Relaxed structures from a DFT study of interstitial H in amorphous Sn-Zn oxide (Sn:Zn = 1:2)

They can include metastable forms and reference structures, such as a clean host or a free molecule. Learned potentials proposed many of the starting structures, and made any amorphous part.

A periodic cell (HO88Sn22Zn44, charge +1), relaxed in r2SCAN:
155
Lattice="12.3162 0 0 0 12.3162 0 0 0 12.3162" pbc="T T T"
O 4.605 7.705 0.107
O 1.863 1.614 0.233
O 10.735 2.376 0.406
O 4.835 0.951 0.511
Zn 3.729 2.673 0.466
O 0.176 4.693 0.6
Zn 1.133 7.467 0.582
Zn 6.7 1.694 0.798
O 2.084 9.098 0.833
O 4.984 10.294 0.813
Zn 10.764 0.464 0.873
O 5.602 3.475 0.912
O 2.592 6.075 0.899
Sn 10.984 6.092 0.9
O 11.426 9.78 0.862
O 9.478 7.501 1.002
O 8.185 3.055 1.436
Sn 0.844 10.642 1.414
Sn 9.531 9.488 1.523
O 7.481 9.524 1.815
O 2.62 11.601 1.845
Sn 4.309 6.723 1.878
O 9.412 11.654 1.872
Sn 4.698 11.86 2.016
O 0.042 0.237 2.054
O 2.46 3.143 2.063
Zn 10.026 3.092 2.057
Zn 1.374 4.861 2.113
O 0.022 7.106 2.163
Sn 1.971 1.162 2.272
O 6.154 6.042 2.342
Sn 6.824 4.164 2.387
O 10.263 5.006 2.421
O 6.696 0.434 2.454
O 3.934 1.088 3.134
O 4.554 8.3 3.134
Zn 3.726 3.664 3.363
O 3.523 5.621 3.388
O 10.261 9.059 3.417
O 0.934 9.895 3.351
Sn 6.421 9.199 3.486
Sn 8.418 12.168 3.519
O 10.912 2.701 3.676
O 5.59 3.346 3.783
O 5.228 10.824 3.766
Sn 12.078 8.178 3.909
Zn 11.757 1.017 3.971
Zn 5.813 1.431 4.022
O 7.989 4.602 4.015
O 0.728 4.7 3.984
Zn 2.932 9 3.955
O 1.419 0.866 4.197
O 7.514 7.733 4.187
Sn 11.066 4.66 4.25
Zn 6.774 6.049 4.485
O 7.862 10.463 4.47
O 10.183 0.03 4.601
Zn 2.144 5.832 4.707
O 10.921 6.596 4.737
O 1.634 7.723 4.703
Zn 9.349 7.724 4.653
Zn 1.449 11.234 4.797
O 7.779 1.29 4.864
Zn 3.05 1.405 5.237
O 3.17 3.366 5.266
Zn 8.158 3.241 5.366
O 3.038 10.308 5.418
Zn 10.899 10.668 5.483
O 4.85 0.662 5.658
Zn 4.862 4.068 5.745
O 11.693 8.954 5.791
O 5.916 9.151 5.931
Sn 4.863 10.953 5.885
O 10.154 3.816 5.974
O 5.765 5.824 6.1
O 0.149 11.641 6.132
H 11.576 2.812 6.207
Zn 9.267 0.697 6.327
O 0.167 2.487 6.404
O 6.477 3.257 6.544
Zn 1.669 3.713 6.461
Sn 7.892 9.889 6.495
O 9.011 8.222 6.588
O 1.808 5.73 6.656
Zn 1.387 7.812 6.652
O 9.488 11.094 6.831
O 6.707 11.546 6.833
Zn 6.255 1.346 6.851
Zn 5.26 7.542 6.877
O 2.425 1.032 7.053
Sn 0.513 0.717 7.444
O 8.614 2.127 7.505
O 3.416 7.644 7.555
Zn 10.889 8.474 7.683
O 8.391 5.161 7.815
Sn 9.814 3.778 7.981
O 4.45 4.39 7.994
Sn 6.418 4.785 7.969
O 4.46 10.807 8.022
Zn 8.297 7.13 8.089
O 11.032 0.916 8.245
O 0.45 8.249 8.26
Zn 3.336 0.02 8.389
O 2.09 3.691 8.38
Sn 2.925 5.717 8.37
O 7.573 9.572 8.547
O 6.376 6.818 8.566
Zn 10.081 11.533 8.672
O 5.971 0.927 8.786
Zn 3.546 9.105 8.819
O 11.255 4.786 8.888
Sn 6.471 11.21 8.933
O 1.299 11.88 9.026
O 9.797 7.567 9.227
Zn 0.695 10.023 9.25
Zn 3.642 2.999 9.334
O 8.355 12.201 9.295
O 11.031 10.072 9.43
Sn 7.709 1.843 9.457
Zn 0.57 3.955 9.495
O 6.636 3.564 9.595
O 3.443 1.197 9.946
O 9.491 2.866 9.851
O 1.535 5.698 9.926
O 4.035 6.292 10.012
Zn 0.803 7.479 10.056
Zn 10.937 1.498 10.182
Zn 10.608 6.112 10.227
O 2.134 8.965 10.245
Zn 8.872 8.993 10.199
O 4.882 9.119 10.225
O 0.448 2.15 10.4
Sn 5.684 7.27 10.569
Sn 1.753 0.419 10.901
O 6.431 11.353 10.943
Zn 4.816 0.146 11.09
O 3.249 11.327 11.143
O 3.807 3.748 11.165
O 7.336 8.235 11.217
O 10.373 0.077 11.311
Zn 5.755 4.086 11.332
Zn 11.113 10.548 11.347
Zn 2.896 5.468 11.405
Zn 8.444 11.989 11.382
O 7.761 1.613 11.484
O 6.606 5.754 11.522
O 11.928 7.112 11.579
Zn 9.169 3.307 11.837
O 9.674 5.272 11.779
Sn 3.559 9.47 11.815
O 9.02 10.112 11.849
O 0.602 11.378 11.808
Zn 8.143 6.651 12.22
Zn 0.264 2.909 12.282
Zn 6.73 9.788 12.287

A periodic cell (HO88Sn22Zn44, charge +1), relaxed in HSE06:
155
Lattice="12.3162 0 0 0 12.3162 0 0 0 12.3162" pbc="T T T"
O 4.593 7.702 0.122
O 1.873 1.597 0.243
O 10.726 2.375 0.436
O 4.842 0.928 0.52
Zn 3.737 2.655 0.472
O 0.165 4.691 0.621
Zn 1.136 7.459 0.602
Zn 6.705 1.686 0.797
O 2.071 9.106 0.817
O 4.983 10.3 0.798
Zn 10.756 0.459 0.883
O 5.606 3.455 0.911
O 2.601 6.073 0.899
Sn 10.989 6.1 0.905
O 11.414 9.816 0.864
O 9.497 7.514 0.98
O 8.171 3.065 1.444
Sn 0.84 10.644 1.409
Sn 9.529 9.49 1.511
O 7.483 9.514 1.81
Sn 4.302 6.723 1.882
O 2.619 11.586 1.85
O 9.398 11.649 1.884
Sn 4.697 11.845 2.014
O 0.055 0.238 2.051
O 2.46 3.117 2.073
Zn 10.01 3.13 2.068
Zn 1.38 4.844 2.115
O 0.01 7.122 2.171
Sn 1.983 1.143 2.272
O 6.122 6.012 2.341
Sn 6.8 4.147 2.387
O 10.27 5.034 2.435
O 6.697 0.418 2.457
O 3.933 1.059 3.124
O 4.557 8.297 3.128
O 0.919 9.894 3.341
Zn 3.705 3.675 3.38
O 3.501 5.631 3.381
O 10.253 9.048 3.388
Sn 6.424 9.201 3.469
Sn 8.407 12.156 3.52
O 10.914 2.728 3.682
O 5.573 3.336 3.777
O 5.233 10.809 3.759
Zn 11.748 1.032 3.942
Sn 12.063 8.189 3.91
Zn 5.802 1.42 4.008
O 7.961 4.594 3.998
O 0.725 4.708 3.991
Zn 2.934 8.997 3.966
O 1.42 0.865 4.188
O 7.496 7.74 4.177
Sn 11.074 4.675 4.252
Zn 6.764 6.053 4.469
O 7.853 10.462 4.469
O 10.171 0.041 4.58
Zn 9.343 7.742 4.645
Zn 2.125 5.853 4.706
O 10.921 6.602 4.731
O 1.613 7.742 4.72
Zn 1.445 11.229 4.789
O 7.78 1.286 4.851
Zn 3.046 1.397 5.241
O 3.183 3.355 5.279
Zn 8.161 3.251 5.36
O 3.052 10.322 5.41
Zn 10.886 10.693 5.479
O 4.848 0.645 5.649
Zn 4.874 4.068 5.751
O 11.64 8.966 5.768
O 5.916 9.16 5.949
Sn 4.872 10.948 5.884
O 10.168 3.84 5.977
O 5.779 5.824 6.104
O 0.148 11.647 6.127
H 11.595 2.821 6.22
Zn 9.237 0.697 6.303
O 0.172 2.501 6.459
O 6.489 3.264 6.548
Zn 1.693 3.708 6.48
Sn 7.881 9.892 6.492
O 8.981 8.228 6.58
O 1.848 5.725 6.669
Zn 1.426 7.785 6.678
Zn 6.242 1.355 6.836
O 9.467 11.103 6.819
O 6.707 11.55 6.817
Zn 5.275 7.537 6.891
O 2.416 1.018 7.056
Sn 0.515 0.706 7.442
O 8.639 2.14 7.503
O 3.431 7.634 7.579
Zn 10.891 8.461 7.661
O 8.391 5.152 7.812
Sn 9.816 3.785 7.973
O 4.467 4.394 7.996
Sn 6.425 4.787 7.969
O 4.48 10.815 8.022
Zn 8.305 7.119 8.081
O 0.448 8.258 8.249
O 11.059 0.9 8.261
Zn 3.321 0.005 8.398
O 2.115 3.696 8.395
Sn 2.951 5.707 8.382
O 7.57 9.605 8.538
O 6.385 6.804 8.579
Zn 10.082 11.533 8.654
O 5.998 0.949 8.765
Zn 3.559 9.106 8.835
O 11.249 4.772 8.89
Sn 6.489 11.247 8.906
O 1.299 11.889 9.033
O 9.799 7.566 9.219
Zn 0.686 10.027 9.256
O 8.36 12.224 9.284
Sn 7.722 1.86 9.448
Zn 3.648 2.987 9.355
O 11.026 10.081 9.44
Zn 0.578 3.957 9.486
O 6.652 3.573 9.587
O 9.495 2.869 9.84
O 1.556 5.705 9.912
O 3.444 1.177 9.956
O 4.055 6.274 10.015
Zn 0.814 7.479 10.046
Zn 10.948 1.5 10.177
Zn 10.609 6.111 10.232
O 2.132 8.969 10.243
Zn 8.862 9 10.184
O 4.87 9.093 10.255
O 0.457 2.157 10.424
Sn 5.683 7.261 10.584
Sn 1.755 0.418 10.91
O 6.425 11.349 10.905
Zn 4.806 0.109 11.109
O 3.814 3.739 11.175
O 7.335 8.223 11.203
O 3.231 11.311 11.15
O 10.367 0.093 11.319
Zn 5.761 4.087 11.332
Zn 11.104 10.572 11.349
Zn 2.905 5.461 11.404
Zn 8.444 11.998 11.358
O 7.753 1.621 11.467
O 6.595 5.759 11.541
O 11.945 7.091 11.581
Zn 9.179 3.298 11.837
O 9.682 5.274 11.791
Sn 3.553 9.462 11.819
O 9.002 10.117 11.848
O 0.602 11.394 11.815
Zn 8.155 6.65 12.209
Zn 0.254 2.897 12.305
Zn 6.735 9.784 12.27

A periodic cell (HO88Sn22Zn44, charge +1), relaxed in r2SCAN:
155
Lattice="12.3162 0 0 0 12.3162 0 0 0 12.3162" pbc="T T T"
O 4.587 7.721 0.074
O 1.857 1.644 0.264
O 10.73 2.395 0.433
O 4.848 0.956 0.479
Zn 1.127 7.507 0.559
Zn 3.781 2.663 0.705
O 0.188 4.697 0.669
Zn 6.747 1.672 0.767
O 2.58 6.104 0.835
O 2.093 9.133 0.81
O 4.973 10.315 0.759
O 5.597 3.468 0.86
Sn 11 6.103 0.907
O 11.419 9.802 0.913
Zn 10.727 0.497 0.953
O 9.491 7.516 1.004
O 8.151 3.062 1.418
Sn 0.851 10.66 1.433
Sn 9.506 9.506 1.555
Sn 4.258 6.763 1.847
O 7.452 9.513 1.819
O 2.622 11.625 1.831
O 9.415 11.669 1.967
Sn 4.712 11.864 1.989
O 0.039 0.244 2.112
Zn 9.972 3.127 2.072
O 2.407 3.154 2.13
Zn 1.389 4.942 2.181
O 0.075 7.099 2.185
Sn 1.946 1.168 2.312
Sn 6.757 4.169 2.349
O 6.68 0.412 2.41
O 10.267 5.035 2.438
O 6.06 6.042 2.35
O 3.938 1.104 3.083
O 4.525 8.311 3.132
O 3.331 5.656 3.3
O 10.263 9.066 3.428
O 0.952 9.935 3.375
Zn 3.597 3.717 3.485
Sn 6.407 9.195 3.499
Sn 8.381 12.195 3.593
O 10.905 2.704 3.665
O 5.48 3.4 3.762
O 5.207 10.822 3.758
O 7.923 4.598 3.927
Sn 12.09 8.21 3.917
Zn 11.732 1.04 4.033
Zn 5.758 1.477 3.967
Zn 2.928 9.05 3.966
O 0.731 4.64 4.148
O 7.513 7.724 4.168
O 1.432 0.933 4.258
Sn 11.054 4.669 4.263
Zn 6.76 6.043 4.458
O 7.856 10.448 4.479
Zn 9.35 7.69 4.619
O 10.143 0.069 4.701
O 10.969 6.64 4.72
O 1.644 7.775 4.732
O 7.64 1.342 4.8
Zn 2.126 5.894 4.763
Zn 1.428 11.275 4.853
Zn 3.039 1.441 5.317
Zn 8.175 3.258 5.315
O 3.081 3.401 5.382
O 3.019 10.348 5.448
Zn 10.942 10.712 5.512
O 4.822 0.676 5.66
Zn 4.869 4.049 5.75
O 9.928 4.103 5.839
O 11.741 9.024 5.797
O 5.904 9.139 5.917
Sn 4.865 10.968 5.878
O 5.796 5.81 6.091
O 0.137 11.868 6.132
Zn 1.34 3.821 6.392
O 6.522 3.239 6.504
Sn 7.898 9.838 6.494
Zn 9.615 0.648 6.563
O 9.011 8.158 6.571
Zn 6.456 1.282 6.688
O 1.772 5.782 6.687
Zn 1.413 7.825 6.688
O 6.722 11.521 6.789
Zn 5.319 7.517 6.896
O 9.529 10.974 6.881
O 12.114 2.743 7.018
O 2.484 1.142 7.221
O 8.73 2.124 7.419
Sn 0.471 0.893 7.543
O 3.468 7.578 7.574
Zn 10.884 8.419 7.62
Sn 10.087 3.7 7.809
O 4.494 4.291 7.884
Sn 6.497 4.732 7.943
O 8.489 5.035 7.934
O 4.473 10.785 8.013
Zn 8.378 6.989 8.057
O 10.965 0.68 8.312
O 2.076 3.736 8.318
O 0.432 8.286 8.255
Zn 3.567 2.555 8.366
Sn 2.974 5.635 8.353
O 7.565 9.587 8.545
Zn 3.227 12.131 8.52
O 6.425 6.762 8.56
O 6.041 0.973 8.684
Zn 3.565 9.055 8.798
Zn 10.037 11.333 8.762
O 11.295 4.858 8.886
Sn 6.496 11.255 8.898
O 1.266 11.914 9.043
O 9.806 7.571 9.212
Zn 0.678 10.032 9.308
O 8.373 12.205 9.286
Sn 7.79 1.885 9.381
Zn 0.567 3.95 9.455
O 6.645 3.551 9.595
O 11.047 9.99 9.587
O 9.585 2.852 9.78
O 3.429 1.331 9.915
O 1.566 5.712 9.897
O 4.139 6.099 10.003
Zn 0.759 7.461 10.016
Zn 10.916 1.439 10.196
Zn 10.551 6.079 10.208
O 2.141 8.958 10.223
Zn 8.873 8.967 10.211
O 4.885 9.067 10.201
O 0.435 2.138 10.392
Sn 5.701 7.229 10.566
H 3.436 2.988 10.684
Sn 1.746 0.473 10.928
O 6.408 11.378 10.905
Zn 4.829 0.226 11.032
O 3.271 11.362 10.99
O 7.341 8.208 11.217
O 3.722 3.679 11.312
Zn 5.766 4.046 11.274
O 10.362 0.074 11.396
O 7.789 1.648 11.429
Zn 2.851 5.499 11.37
Zn 11.113 10.567 11.433
Zn 8.427 12.009 11.37
O 6.587 5.729 11.583
O 11.943 7.109 11.587
Zn 9.198 3.296 11.786
O 9.678 5.27 11.793
Sn 3.561 9.499 11.767
O 0.637 11.393 11.829
O 8.961 10.127 11.885
Zn 8.146 6.637 12.242
Zn 0.253 2.926 12.314
Zn 6.742 9.79 12.266

A periodic cell (HO88Sn22Zn44, charge +1), relaxed in HSE06:
155
Lattice="12.3162 0 0 0 12.3162 0 0 0 12.3162" pbc="T T T"
Zn 0.241 2.916 0.016
O 4.576 7.721 0.09
O 1.865 1.629 0.274
O 4.856 0.936 0.493
O 10.719 2.394 0.456
Zn 1.133 7.497 0.578
Zn 3.788 2.645 0.708
O 0.177 4.698 0.681
O 4.968 10.326 0.743
Zn 6.75 1.669 0.774
O 2.59 6.101 0.837
O 2.078 9.143 0.79
O 5.6 3.453 0.862
Sn 11.002 6.115 0.909
O 11.407 9.842 0.917
Zn 10.723 0.491 0.957
O 9.506 7.532 0.983
O 8.137 3.071 1.429
Sn 0.849 10.664 1.429
Sn 9.503 9.511 1.546
O 7.455 9.506 1.819
O 2.622 11.61 1.839
Sn 4.254 6.76 1.851
O 9.404 11.668 1.984
Sn 4.714 11.852 1.992
O 0.053 0.248 2.109
O 2.414 3.128 2.139
Zn 9.961 3.164 2.075
Zn 1.393 4.916 2.176
O 0.057 7.121 2.185
Sn 1.96 1.148 2.312
O 6.034 6.013 2.346
O 6.682 0.395 2.422
Sn 6.739 4.155 2.354
O 10.272 5.064 2.446
O 3.939 1.079 3.076
O 4.532 8.306 3.125
O 3.324 5.662 3.297
O 10.255 9.056 3.402
O 0.937 9.932 3.364
Zn 3.587 3.724 3.497
Sn 6.411 9.198 3.486
Sn 8.379 12.187 3.603
O 10.902 2.731 3.665
O 5.472 3.385 3.757
O 5.212 10.806 3.754
O 7.902 4.591 3.918
Sn 12.076 8.219 3.915
Zn 11.73 1.062 4.005
Zn 5.757 1.463 3.96
Zn 2.932 9.039 3.977
O 0.721 4.651 4.139
O 1.438 0.925 4.249
O 7.496 7.73 4.16
Sn 11.056 4.684 4.262
Zn 6.751 6.046 4.446
O 7.85 10.449 4.483
Zn 9.344 7.713 4.613
O 10.145 0.085 4.692
O 10.965 6.646 4.713
O 1.623 7.787 4.741
O 7.648 1.335 4.797
Zn 2.101 5.907 4.752
Zn 1.432 11.268 4.84
Zn 3.041 1.432 5.322
Zn 8.18 3.267 5.312
O 3.092 3.389 5.388
O 3.036 10.354 5.441
Zn 10.941 10.735 5.521
O 4.825 0.657 5.652
Zn 4.88 4.047 5.755
O 9.951 4.102 5.843
O 11.7 9.027 5.775
O 5.907 9.146 5.934
Sn 4.874 10.961 5.878
O 5.807 5.809 6.096
O 0.156 11.858 6.14
Zn 1.367 3.813 6.41
O 6.532 3.246 6.509
Sn 7.891 9.845 6.493
Zn 9.621 0.662 6.556
O 8.985 8.167 6.565
Zn 6.457 1.285 6.672
O 1.808 5.772 6.692
Zn 1.437 7.798 6.705
O 6.719 11.52 6.781
Zn 5.326 7.511 6.906
O 9.512 10.986 6.871
O 12.146 2.733 7.04
O 2.484 1.138 7.227
O 8.746 2.139 7.427
Sn 0.48 0.883 7.537
O 3.477 7.568 7.596
Zn 10.883 8.403 7.598
Sn 10.07 3.713 7.81
O 4.505 4.296 7.889
Sn 6.498 4.733 7.941
O 8.482 5.036 7.918
O 4.486 10.795 8.016
Zn 8.375 6.989 8.056
O 0.428 8.293 8.243
O 10.979 0.677 8.3
O 2.1 3.743 8.335
Zn 3.572 2.547 8.38
Sn 2.993 5.629 8.363
O 7.567 9.617 8.538
Zn 3.223 12.128 8.532
O 6.424 6.748 8.573
O 6.064 0.989 8.662
Zn 10.036 11.339 8.745
Zn 3.574 9.057 8.81
O 11.283 4.844 8.886
Sn 6.509 11.284 8.876
O 1.262 11.928 9.05
O 9.805 7.57 9.206
Zn 0.666 10.04 9.304
O 8.375 12.226 9.277
Sn 7.793 1.896 9.379
Zn 0.567 3.942 9.433
O 6.656 3.558 9.587
O 11.039 10.003 9.595
O 9.579 2.852 9.777
O 3.427 1.321 9.929
O 1.58 5.719 9.882
O 4.149 6.088 10.01
Zn 0.775 7.465 10.009
Zn 10.921 1.439 10.179
Zn 10.56 6.084 10.215
O 2.136 8.968 10.219
O 4.871 9.043 10.227
Zn 8.864 8.97 10.202
O 0.438 2.14 10.412
Sn 5.694 7.221 10.582
H 3.441 2.972 10.699
Sn 1.745 0.476 10.935
O 6.401 11.373 10.87
O 3.251 11.351 10.997
Zn 4.818 0.189 11.059
O 7.336 8.197 11.206
O 3.724 3.667 11.317
Zn 5.765 4.05 11.273
Zn 8.426 12.015 11.35
O 10.355 0.09 11.396
O 7.776 1.651 11.419
Zn 2.85 5.485 11.368
Zn 11.107 10.59 11.433
O 6.576 5.734 11.595
O 11.957 7.091 11.586
Zn 9.204 3.289 11.787
O 9.685 5.275 11.804
Sn 3.553 9.495 11.771
O 0.635 11.414 11.839
O 8.943 10.132 11.888
Zn 8.154 6.636 12.231
Zn 6.743 9.784 12.257

A periodic cell (HO88Sn22Zn44, charge +1), relaxed in r2SCAN:
155
Lattice="12.3162 0 0 0 12.3162 0 0 0 12.3162" pbc="T T T"
O 4.697 7.772 0.095
O 1.875 1.632 0.219
O 10.736 2.387 0.43
Zn 3.7 2.64 0.383
O 4.832 0.96 0.453
Zn 1.091 7.594 0.502
O 0.209 4.673 0.617
Zn 6.708 1.685 0.741
O 2.626 6.221 0.709
O 4.988 10.319 0.81
O 5.527 3.472 0.903
Sn 11.024 6.074 0.892
O 2.129 9.142 0.861
O 11.459 9.756 0.936
Zn 10.725 0.487 0.952
O 9.519 7.492 1.037
O 8.146 3.089 1.364
Sn 0.867 10.675 1.444
Sn 9.526 9.5 1.561
Sn 4.258 6.793 1.825
O 7.469 9.503 1.812
Zn 1.55 5.032 1.934
O 2.623 11.654 1.867
O 9.403 11.659 1.954
Sn 4.698 11.898 1.988
O 0.034 0.245 2.096
Zn 9.966 3.086 2.065
O 2.354 3.184 2.095
O 0.132 7.034 2.169
Sn 1.929 1.202 2.279
Sn 6.772 4.173 2.326
O 6.665 0.432 2.399
O 10.322 4.982 2.421
O 6.008 6.015 2.4
O 3.929 1.166 3.1
O 3.176 5.587 3.186
O 4.516 8.289 3.153
Zn 3.726 3.683 3.255
O 0.962 9.928 3.381
O 10.302 9.103 3.453
Sn 6.396 9.208 3.482
Sn 8.357 12.196 3.576
O 10.795 2.654 3.712
O 5.505 3.404 3.776
O 5.19 10.833 3.753
O 7.938 4.566 3.915
Sn 12.116 8.182 3.89
Zn 2.903 9.058 3.939
Zn 5.755 1.451 3.993
Zn 11.708 1.016 4.084
O 7.541 7.74 4.102
O 1.417 0.973 4.211
Sn 10.979 4.624 4.296
Zn 6.844 6.062 4.456
O 7.838 10.447 4.463
Zn 9.365 7.707 4.604
O 10.077 0.04 4.687
O 0.61 4.439 4.653
Zn 2.021 5.791 4.732
O 10.958 6.623 4.656
O 1.662 7.708 4.669
O 7.608 1.341 4.796
Zn 1.428 11.312 4.856
Zn 3.028 1.407 5.26
Zn 8.189 3.21 5.328
O 2.998 10.345 5.432
Zn 10.897 10.639 5.426
O 3.275 3.398 5.497
Zn 5.075 4.098 5.648
O 4.811 0.661 5.677
O 11.793 8.984 5.796
O 9.867 4.12 5.892
O 5.903 9.125 5.882
Sn 4.854 10.95 5.881
O 0.009 11.927 5.988
O 5.881 5.832 6.091
H 3.003 3.427 6.443
O 9.006 8.135 6.541
Sn 7.883 9.819 6.479
Zn 9.591 0.579 6.579
O 6.56 3.235 6.561
Zn 0.839 4.072 6.598
Zn 1.42 7.9 6.633
Zn 6.408 1.276 6.745
O 1.738 5.862 6.71
O 6.718 11.502 6.794
Zn 5.338 7.519 6.902
O 9.542 10.902 6.863
O 2.315 1.053 7.036
O 11.932 2.701 7.21
Sn 0.411 0.817 7.523
O 8.721 2.059 7.45
O 3.481 7.655 7.52
Zn 10.918 8.399 7.616
Sn 10.06 3.65 7.863
O 4.526 4.406 7.993
Sn 6.521 4.728 8.007
O 8.506 5.023 8.033
Zn 8.397 6.987 8.04
O 4.445 10.815 8.003
O 2.132 3.712 8.185
Zn 3.275 0.006 8.326
O 10.942 0.554 8.329
Sn 2.983 5.725 8.313
O 0.472 8.293 8.256
O 7.557 9.544 8.524
O 6.455 6.779 8.558
O 6.048 0.918 8.723
Zn 3.565 9.087 8.817
Zn 10.004 11.228 8.763
O 11.331 4.831 8.872
Sn 6.483 11.199 8.914
O 1.279 11.872 9.016
Zn 3.66 2.996 9.242
O 9.843 7.551 9.18
Zn 0.698 10.012 9.327
O 8.373 12.14 9.3
Sn 7.789 1.824 9.405
Zn 0.627 3.895 9.42
O 6.65 3.5 9.627
O 11.053 9.935 9.622
O 9.591 2.804 9.8
O 3.444 1.198 9.882
O 1.587 5.659 9.859
O 4.083 6.329 9.963
Zn 0.799 7.42 9.997
Zn 10.932 1.381 10.17
Zn 10.586 6.054 10.178
Zn 8.954 8.942 10.223
O 4.923 9.126 10.199
O 2.157 8.927 10.264
O 0.449 2.107 10.361
Sn 5.742 7.273 10.541
Sn 1.768 0.415 10.883
O 6.434 11.344 10.933
Zn 4.833 0.157 11.025
O 3.81 3.734 11.095
O 3.265 11.332 11.108
O 7.393 8.219 11.205
Zn 5.763 4.077 11.311
Zn 2.945 5.469 11.305
O 10.37 0.057 11.405
O 7.8 1.602 11.447
Zn 8.439 11.972 11.388
Zn 11.13 10.554 11.454
O 6.608 5.751 11.561
O 11.95 7.103 11.567
Zn 9.208 3.282 11.774
O 9.701 5.267 11.776
Sn 3.591 9.481 11.796
O 0.634 11.386 11.835
O 9.02 10.098 11.899
Zn 8.185 6.642 12.218
Zn 0.246 2.897 12.26
Zn 6.743 9.778 12.28

A periodic cell (HO88Sn22Zn44, charge +1), relaxed in HSE06:
155
Lattice="12.3162 0 0 0 12.3162 0 0 0 12.3162" pbc="T T T"
O 4.68 7.767 0.11
O 1.883 1.618 0.229
Zn 3.716 2.625 0.392
O 4.84 0.937 0.462
O 10.726 2.385 0.455
Zn 1.096 7.579 0.523
O 0.192 4.669 0.64
Zn 6.713 1.677 0.746
O 2.638 6.21 0.711
O 2.114 9.149 0.843
O 4.987 10.325 0.791
O 5.542 3.45 0.898
Sn 11.025 6.087 0.9
O 11.444 9.795 0.938
Zn 10.723 0.482 0.962
O 9.532 7.508 1.015
O 8.135 3.092 1.384
Sn 0.863 10.677 1.437
Sn 9.52 9.505 1.551
Sn 4.254 6.792 1.828
O 7.469 9.496 1.811
Zn 1.573 4.995 1.909
O 2.626 11.635 1.865
O 9.393 11.657 1.97
Sn 4.702 11.881 1.987
O 0.052 0.246 2.093
Zn 9.959 3.126 2.072
O 2.378 3.154 2.101
O 0.108 7.063 2.173
Sn 1.952 1.179 2.277
Sn 6.749 4.152 2.334
O 6.667 0.41 2.407
O 10.324 5.015 2.437
O 5.975 5.98 2.398
O 3.934 1.128 3.089
O 4.519 8.284 3.145
O 3.158 5.598 3.183
Zn 3.694 3.699 3.308
O 10.289 9.092 3.426
O 0.947 9.929 3.369
Sn 6.4 9.213 3.471
Sn 8.353 12.188 3.583
O 10.816 2.684 3.706
O 5.193 10.814 3.749
O 5.489 3.387 3.773
O 7.91 4.561 3.908
Sn 12.096 8.197 3.891
Zn 2.903 9.057 3.945
Zn 5.751 1.435 3.982
Zn 11.713 1.036 4.061
O 7.521 7.745 4.095
O 1.431 0.966 4.199
Sn 10.984 4.641 4.299
Zn 6.824 6.066 4.438
O 7.831 10.448 4.466
Zn 9.355 7.725 4.598
O 10.075 0.06 4.675
O 0.603 4.458 4.667
Zn 1.995 5.823 4.725
O 10.954 6.632 4.655
O 1.637 7.733 4.681
O 7.612 1.336 4.789
Zn 1.423 11.306 4.844
Zn 3.027 1.391 5.277
Zn 8.194 3.219 5.324
O 3.011 10.356 5.426
Zn 10.889 10.666 5.433
O 3.295 3.377 5.5
O 4.813 0.642 5.669
Zn 5.095 4.086 5.658
O 11.753 8.996 5.777
O 9.891 4.112 5.891
O 5.905 9.134 5.899
Sn 4.861 10.943 5.883
O 0.014 11.94 5.985
O 5.885 5.829 6.092
H 3.009 3.441 6.434
O 8.98 8.146 6.534
Sn 7.874 9.825 6.48
Zn 9.59 0.592 6.57
O 6.577 3.241 6.57
Zn 0.848 4.072 6.598
Zn 6.405 1.281 6.729
O 1.774 5.855 6.714
Zn 1.447 7.881 6.654
O 6.715 11.502 6.783
Zn 5.347 7.512 6.909
O 9.522 10.917 6.853
O 2.307 1.038 7.047
O 11.949 2.701 7.243
Sn 0.412 0.813 7.521
O 8.739 2.074 7.458
O 3.491 7.645 7.539
Zn 10.917 8.386 7.597
Sn 10.062 3.655 7.862
O 4.541 4.409 7.996
Sn 6.528 4.731 8.007
O 8.506 5.017 8.009
Zn 8.403 6.979 8.036
O 4.463 10.823 8.004
O 2.152 3.713 8.184
O 0.466 8.302 8.247
O 10.953 0.555 8.322
Sn 3.003 5.713 8.315
Zn 3.261 12.306 8.342
O 7.558 9.578 8.518
O 6.461 6.766 8.57
O 6.075 0.939 8.701
Zn 10.003 11.238 8.746
Zn 3.577 9.085 8.831
O 11.325 4.824 8.873
Sn 6.502 11.236 8.89
O 1.267 11.883 9.026
O 9.845 7.547 9.174
Zn 3.658 2.987 9.258
Zn 0.684 10.016 9.336
O 8.378 12.165 9.293
Sn 7.798 1.841 9.4
Zn 0.63 3.885 9.401
O 6.67 3.513 9.62
O 11.037 9.947 9.63
O 9.593 2.808 9.796
O 1.604 5.659 9.84
O 3.439 1.183 9.895
O 4.098 6.317 9.96
Zn 0.815 7.418 9.988
Zn 10.938 1.383 10.161
Zn 10.591 6.053 10.186
Zn 8.948 8.945 10.214
O 4.909 9.1 10.228
O 2.153 8.93 10.261
O 0.454 2.109 10.382
Sn 5.738 7.266 10.552
Sn 1.767 0.416 10.892
O 6.426 11.341 10.894
Zn 4.818 0.12 11.047
O 3.816 3.727 11.103
O 3.243 11.315 11.109
O 7.39 8.207 11.192
Zn 5.769 4.077 11.309
Zn 2.954 5.465 11.296
O 10.364 0.073 11.409
O 7.791 1.611 11.435
Zn 8.439 11.982 11.367
Zn 11.118 10.576 11.455
O 6.594 5.759 11.577
O 11.967 7.08 11.568
Zn 9.213 3.273 11.779
O 9.707 5.27 11.791
Sn 3.583 9.474 11.8
O 0.631 11.401 11.841
O 8.998 10.105 11.902
Zn 8.192 6.64 12.21
Zn 0.234 2.884 12.281
Zn 6.748 9.773 12.265
